Relaxed structures: I4/mcm Ba3TiS5(001) on P-43m Cu3TaTe4(100)

2 cells of Ba3TiS5(001) on 4 of Cu3TaTe4(100), with [1-10] along [001]; the film is strained by −0.9% and −0.9% in the plane and +0.9% along its normal. The learned potential PET-MAD placed the film on the substrate, for up to three pairs of terminations. DFT then relaxed up to 6 Å on each side of the interface, with the rest of the substrate held and the rest of the film rigid, and the same atoms of each slab alone.

The interface (36 Ba, 48 Cu, 60 S, 16 Ta, 64 Te and 12 Ti atoms), relaxed in r2SCAN+rVV10:
236
Lattice="0 11.8146 0 -11.8146 0 0 0 0 60.48" pbc="T T F"
Cu -2.958 2.953 7.644
Cu -2.958 8.86 7.644
Te -10.353 1.448 8.665
Te -4.544 1.39 8.715
Te -7.371 4.462 8.671
Te -1.373 4.515 8.715
Te -4.544 7.298 8.715
Te -10.353 7.355 8.665
Te -7.371 10.37 8.671
Te -1.373 10.423 8.715
Cu -2.961 -0.001 10.234
Cu -11.797 2.9 10.232
Ta -8.864 2.954 10.207
Cu -5.928 3.001 10.234
Cu -8.869 5.906 10.222
Cu -2.961 5.907 10.234
Cu -11.797 8.807 10.232
Ta -8.864 8.861 10.207
Cu -5.928 8.909 10.234
Cu -8.869 11.813 10.222
Ta -2.958 2.953 10.273
Ta -2.958 8.86 10.273
Te -7.33 1.423 11.761
Te -1.429 1.41 11.774
Te -10.402 4.48 11.764
Te -4.487 4.492 11.777
Te -7.33 7.33 11.761
Te -1.429 7.317 11.774
Te -10.402 10.387 11.764
Te -4.487 10.399 11.777
Cu -8.861 2.954 13.183
Cu -2.954 2.954 13.183
Cu -8.861 8.861 13.183
Cu -2.954 8.861 13.183
Te -10.391 1.424 14.607
Te -4.484 1.424 14.607
Te -7.331 4.484 14.607
Te -1.424 4.484 14.607
Te -10.391 7.331 14.607
Te -4.484 7.331 14.607
Te -7.331 10.391 14.607
Te -1.424 10.391 14.607
Cu -8.861 0 16.137
Cu -2.954 0 16.137
Ta -8.861 2.954 16.137
Cu -5.907 2.954 16.137
Ta -2.954 2.954 16.137
Cu 0 2.954 16.137
Cu -8.861 5.907 16.137
Cu -2.954 5.907 16.137
Ta -8.861 8.861 16.137
Cu -5.907 8.861 16.137
Ta -2.954 8.861 16.137
Cu 0 8.861 16.137
Te -7.331 1.424 17.666
Te -1.424 1.424 17.666
Te -10.391 4.484 17.666
Te -4.484 4.484 17.666
Te -7.331 7.331 17.666
Te -1.424 7.331 17.666
Te -10.391 10.391 17.666
Te -4.484 10.391 17.666
Cu -8.861 2.954 19.09
Cu -2.954 2.954 19.09
Cu -8.861 8.861 19.09
Cu -2.954 8.861 19.09
Te -10.391 1.424 20.514
Te -4.484 1.424 20.514
Te -7.331 4.484 20.514
Te -1.424 4.484 20.514
Te -10.391 7.331 20.514
Te -4.484 7.331 20.514
Te -7.331 10.391 20.514
Te -1.424 10.391 20.514
Cu -8.861 0 22.044
Cu -2.954 0 22.044
Ta -8.861 2.954 22.044
Cu -5.907 2.954 22.044
Ta -2.954 2.954 22.044
Cu 0 2.954 22.044
Cu -8.861 5.907 22.044
Cu -2.954 5.907 22.044
Ta -8.861 8.861 22.044
Cu -5.907 8.861 22.044
Ta -2.954 8.861 22.044
Cu 0 8.861 22.044
Te -7.331 1.424 23.574
Te -1.424 1.424 23.574
Te -10.391 4.484 23.574
Te -4.484 4.484 23.574
Te -7.331 7.331 23.574
Te -1.424 7.331 23.574
Te -10.391 10.391 23.574
Te -4.484 10.391 23.574
Cu -8.861 2.954 24.998
Cu -2.954 2.954 24.998
Cu -8.861 8.861 24.998
Cu -2.954 8.861 24.998
Te -10.42 1.429 26.414
Te -4.478 1.431 26.448
Te -1.351 4.407 26.394
Te -10.345 7.296 26.426
Te -4.569 7.382 26.352
Te -7.284 10.349 26.413
Te -1.474 10.483 26.379
Te -7.408 4.527 26.451
Cu -2.952 5.918 27.701
Cu -11.803 8.928 27.789
Cu -8.832 11.799 27.841
Cu -5.891 3.039 27.896
Ta -8.822 8.825 27.949
Ta -2.994 8.882 27.867
Ta -8.904 2.935 27.963
Ta -2.936 2.959 27.96
Cu -5.908 8.866 28.048
Cu -2.992 0.002 28.051
Cu -0.027 2.88 28.059
Cu -8.913 5.872 28.106
Te -1.381 7.304 29.188
Te -4.439 4.631 29.343
Te -7.272 1.406 29.36
Te -10.379 10.409 29.394
Te -1.554 1.499 29.641
Te -7.387 7.344 29.629
Te -4.383 10.281 29.614
Te -10.365 4.329 29.687
Cu -9.698 8.041 30.499
Cu -9.051 2.529 30.958
Ba -1.557 5.075 31.779
S -10.963 7.001 31.906
Ba -0.834 9.539 31.871
Ba -7.611 10.943 31.878
Ba -6.173 3.474 32.12
S -5.227 0.779 32.233
S -8.82 1.956 33.128
S -3.794 4.215 33.695
S -9.947 9.866 33.737
S -2.24 7.586 33.783
S -8.036 5.421 33.914
S -0.292 3.56 34.009
S -6.309 9.273 33.998
S -2.097 11.247 34.005
Ti -8.302 3.491 34.926
Ti -8.214 9.477 35.137
Ti -2.191 3.627 35.167
Ba -11.04 6.508 35.249
Ti -2.225 9.364 35.18
Ba -5.046 0.348 35.276
Ba -11.169 0.591 35.42
Ba -5.229 6.536 35.438
S -6.407 3.235 36.149
S -2.329 1.832 36.544
S -8.112 11.288 36.474
S -9.845 3.553 36.571
S -2.179 5.314 36.632
S -8.28 7.746 36.592
S -0.459 9.347 36.563
S -3.959 9.39 36.623
S -11.118 0.579 38.661
S -5.211 0.579 38.657
Ba -8.17 1.632 38.659
Ba -4.159 3.535 38.659
Ba -0.355 3.529 38.659
Ba -8.161 5.436 38.658
S -11.119 6.486 38.657
S -5.21 6.486 38.661
Ba -2.263 7.539 38.659
Ba -10.066 9.442 38.659
Ba -6.262 9.436 38.659
Ba -2.253 11.343 38.658
S -2.257 1.762 40.789
S -9.937 3.532 40.791
S -6.394 3.534 40.789
S -2.255 5.304 40.79
S -8.165 7.67 40.789
S -4.03 9.44 40.791
S -0.487 9.441 40.789
S -8.163 11.211 40.79
Ba -11.118 0.58 42.158
Ba -5.211 0.579 42.157
Ti -8.166 3.532 42.158
Ti -2.257 3.532 42.158
Ba -11.118 6.486 42.157
Ba -5.211 6.487 42.158
Ti -8.164 9.44 42.158
Ti -2.258 9.439 42.158
S -8.159 1.761 43.525
S -4.029 3.536 43.524
S -0.487 3.532 43.528
S -8.169 5.303 43.527
S -2.252 7.668 43.525
S -9.936 9.444 43.524
S -6.394 9.44 43.528
S -2.262 11.211 43.527
S -11.119 0.579 45.655
S -5.21 0.579 45.659
Ba -2.263 1.632 45.657
Ba -10.066 3.535 45.657
Ba -6.262 3.529 45.657
Ba -2.253 5.436 45.656
S -11.118 6.486 45.659
S -5.211 6.486 45.655
Ba -8.17 7.539 45.657
Ba -4.159 9.442 45.657
Ba -0.355 9.436 45.657
Ba -8.161 11.343 45.656
S -4.021 3.497 47.742
S -8.183 5.253 47.745
S -9.928 9.404 47.742
S -2.276 11.161 47.745
S -8.056 1.741 47.802
S -0.522 3.635 47.804
S -2.149 7.648 47.802
S -6.43 9.543 47.804
Ba -11.142 0.606 48.867
Ba -5.234 6.514 48.867
Ba -5.167 0.489 49.172
Ti -8.115 3.521 49.182
Ti -2.305 3.551 49.178
Ba -11.074 6.396 49.172
Ti -2.208 9.429 49.182
Ti -8.213 9.459 49.178
S -2.225 1.658 50.369
S -9.953 3.351 50.429
S -8.133 7.565 50.369
S -4.046 9.258 50.429
S -6.311 3.58 50.572
S -2.656 5.289 50.61
S -0.403 9.487 50.572
S -8.563 11.196 50.61
Ba -8.049 1.818 52.411
Ba -2.142 7.726 52.411
Ba -3.836 2.977 52.505
Ba -9.743 8.884 52.505
S -5.47 0.693 52.865
S -11.377 6.6 52.865

The strained slab of I4/mcm Ba3TiS5(001) alone (36 Ba, 60 S and 12 Ti atoms), relaxed in r2SCAN+rVV10:
108
Lattice="0 11.8146 0 -11.8146 0 0 0 0 35.84" pbc="T T F"
S -0.314 7.224 6.327
S -5.318 0.783 7.91
Ba -1.667 5.28 7.853
Ba -0.655 9.531 7.894
Ba -7.681 11.04 7.999
Ba -6.388 3.413 8.135
S -3.956 4.083 9.803
S -9.965 9.739 9.831
S -8.313 1.695 9.883
S -2.008 7.61 9.919
S -8.023 5.338 10.02
S -0.338 3.652 10.094
S -6.328 9.376 10.097
S -2.078 11.27 10.081
Ba -5.123 0.474 11.275
Ti -8.196 3.503 11.266
Ti -2.248 3.646 11.252
Ti -2.189 9.415 11.288
Ti -8.222 9.458 11.277
Ba -11.147 0.616 11.595
Ba -11.103 6.462 11.616
Ba -5.255 6.513 11.605
S -2.34 1.857 12.636
S -6.382 3.436 12.61
S -8.259 7.711 12.705
S -3.964 9.424 12.697
S -0.466 9.417 12.736
S -8.159 11.2 12.697
S -9.884 3.564 12.768
S -2.237 5.322 12.75
S -11.123 0.596 14.822
S -5.217 0.596 14.817
Ba -8.176 1.649 14.82
Ba -0.361 3.546 14.819
Ba -4.165 3.552 14.82
Ba -8.166 5.453 14.819
S -11.124 6.503 14.817
S -5.216 6.503 14.822
Ba -2.268 7.556 14.82
Ba -10.072 9.46 14.82
Ba -6.268 9.454 14.819
Ba -2.259 11.36 14.819
S -2.263 1.78 16.95
S -6.4 3.551 16.95
S -8.17 7.687 16.95
S -0.492 9.458 16.95
S -9.942 3.55 16.952
S -2.261 5.321 16.951
S -4.035 9.457 16.952
S -8.168 11.228 16.951
Ba -11.124 0.597 18.319
Ba -5.216 0.596 18.318
Ti -8.171 3.549 18.319
Ti -2.262 3.549 18.319
Ba -11.124 6.503 18.318
Ba -5.216 6.504 18.319
Ti -8.169 9.457 18.319
Ti -2.264 9.456 18.319
S -8.165 1.778 19.686
S -0.492 3.549 19.689
S -4.034 3.553 19.685
S -8.175 5.32 19.688
S -2.257 7.686 19.686
S -9.941 9.461 19.685
S -6.4 9.457 19.689
S -2.268 11.228 19.688
S -11.124 0.596 21.815
S -5.216 0.596 21.82
Ba -2.268 1.649 21.818
Ba -6.268 3.546 21.817
Ba -10.072 3.552 21.818
Ba -2.259 5.453 21.817
S -11.123 6.503 21.82
S -5.217 6.503 21.815
Ba -8.176 7.556 21.818
Ba -4.165 9.46 21.818
Ba -0.361 9.454 21.817
Ba -8.166 11.36 21.817
S -4.027 3.514 23.903
S -8.188 5.27 23.906
S -9.934 9.421 23.903
S -2.281 11.178 23.906
S -8.062 1.758 23.963
S -0.528 3.653 23.965
S -2.155 7.665 23.963
S -6.435 9.56 23.965
Ba -11.147 0.623 25.028
Ba -5.24 6.531 25.028
Ba -5.172 0.506 25.333
Ti -8.121 3.539 25.343
Ti -2.311 3.568 25.339
Ba -11.08 6.413 25.333
Ti -2.214 9.446 25.343
Ti -8.218 9.476 25.339
S -2.231 1.675 26.53
S -8.138 7.582 26.53
S -9.959 3.368 26.59
S -4.052 9.275 26.59
S -6.316 3.597 26.733
S -0.409 9.504 26.733
S -2.662 5.306 26.771
S -8.569 11.213 26.771
Ba -8.055 1.835 28.572
Ba -2.148 7.743 28.572
Ba -3.841 2.994 28.666
Ba -9.749 8.902 28.666
S -5.475 0.71 29.025
S -11.383 6.617 29.025
